Relaxed point defects in Ba3ZrIr2O9 (P63/mmc)

Each is one defect in a periodic cell, named by the atoms that it adds and removes. Nearby atoms may have rearranged, and its site needn't be the most stable one. Unless it was free, the lattice is the bulk crystal's, which may come from another functional.

One O vacancy (Ba18Ir12O53Zr6), relaxed in r2SCAN:
89
Lattice="-8.7153 -5.0318 0 8.7153 -5.0318 0 0 0 14.3062" pbc="T T T"
Zr -2.898 -5.042 0.006
Zr 2.905 -5.044 -0.001
Zr -0.007 -0.01 0.006
O 2.905 -6.76 1.124
O -2.89 -6.77 1.166
O -7.234 -4.255 1.248
O -4.386 -4.255 1.248
O -1.415 -4.195 1.204
O 1.425 -4.178 1.189
O 4.385 -4.178 1.189
O 7.225 -4.195 1.204
O -0.015 -1.738 1.166
Ba 0.024 -6.722 1.346
Ba -2.929 -1.691 1.346
Ba 2.905 -1.704 1.281
Ir -2.915 -8.379 2.344
Ir 0.01 -3.348 2.344
Ir -5.81 -3.437 2.397
O -1.519 -7.565 3.577
O 1.489 -7.626 3.577
O -4.306 -7.527 3.577
Ba 2.905 -5.057 3.577
Ba -2.851 -5.02 3.577
O 0.027 -4.965 3.577
O 5.783 -4.965 3.577
Ba 8.662 -5.02 3.577
O -4.394 -2.594 3.577
O -1.387 -2.533 3.577
O 1.401 -2.495 3.577
Ir -2.915 -8.379 4.809
Ir -5.81 -3.437 4.756
Ir 0.01 -3.348 4.809
Ba 0.024 -6.722 5.807
Ba -2.929 -1.691 5.807
O -7.234 -4.255 5.905
O -4.386 -4.255 5.905
O -1.415 -4.195 5.949
O 7.225 -4.195 5.949
Ba 2.905 -1.704 5.872
O -2.89 -6.77 5.988
O 2.905 -6.76 6.029
O 1.425 -4.178 5.964
O 4.385 -4.178 5.964
O -0.015 -1.738 5.988
Zr -2.898 -5.042 7.147
Zr -0.007 -0.01 7.147
Zr 2.905 -5.044 7.154
O 0.012 -8.343 8.314
O -7.231 -5.881 8.337
O -4.39 -5.881 8.337
O -1.423 -5.885 8.346
O 7.233 -5.885 8.346
O -2.917 -3.311 8.314
O 2.905 -3.302 8.334
O 1.416 -5.872 8.357
O 4.394 -5.872 8.357
Ba 2.905 -8.377 8.493
Ba -0.001 -3.359 8.498
Ba 5.811 -3.359 8.498
Ir -5.81 -6.702 9.497
Ir -0.001 -6.713 9.496
Ir -2.904 -1.682 9.496
O -1.395 -7.535 10.73
O 1.397 -7.523 10.73
O -5.81 -5.085 10.73
O -0.009 -5.104 10.73
O 5.819 -5.104 10.73
Ba -8.71 -5.033 10.73
Ba -2.91 -5.033 10.73
Ba 2.905 -5.027 10.73
O -4.302 -2.491 10.73
O -1.51 -2.503 10.73
O 1.51 -2.483 10.73
O 4.3 -2.483 10.73
Ir -5.81 -6.702 11.963
Ir -0.001 -6.713 11.963
Ir -2.904 -1.682 11.963
Ba 2.905 -8.377 12.966
Ba -0.001 -3.359 12.962
Ba 5.811 -3.359 12.962
O 0.012 -8.343 13.145
O -7.231 -5.881 13.122
O -4.39 -5.881 13.122
O -1.423 -5.885 13.113
O 1.416 -5.872 13.102
O 4.394 -5.872 13.102
O 7.233 -5.885 13.113
O -2.917 -3.311 13.145
O 2.905 -3.302 13.125
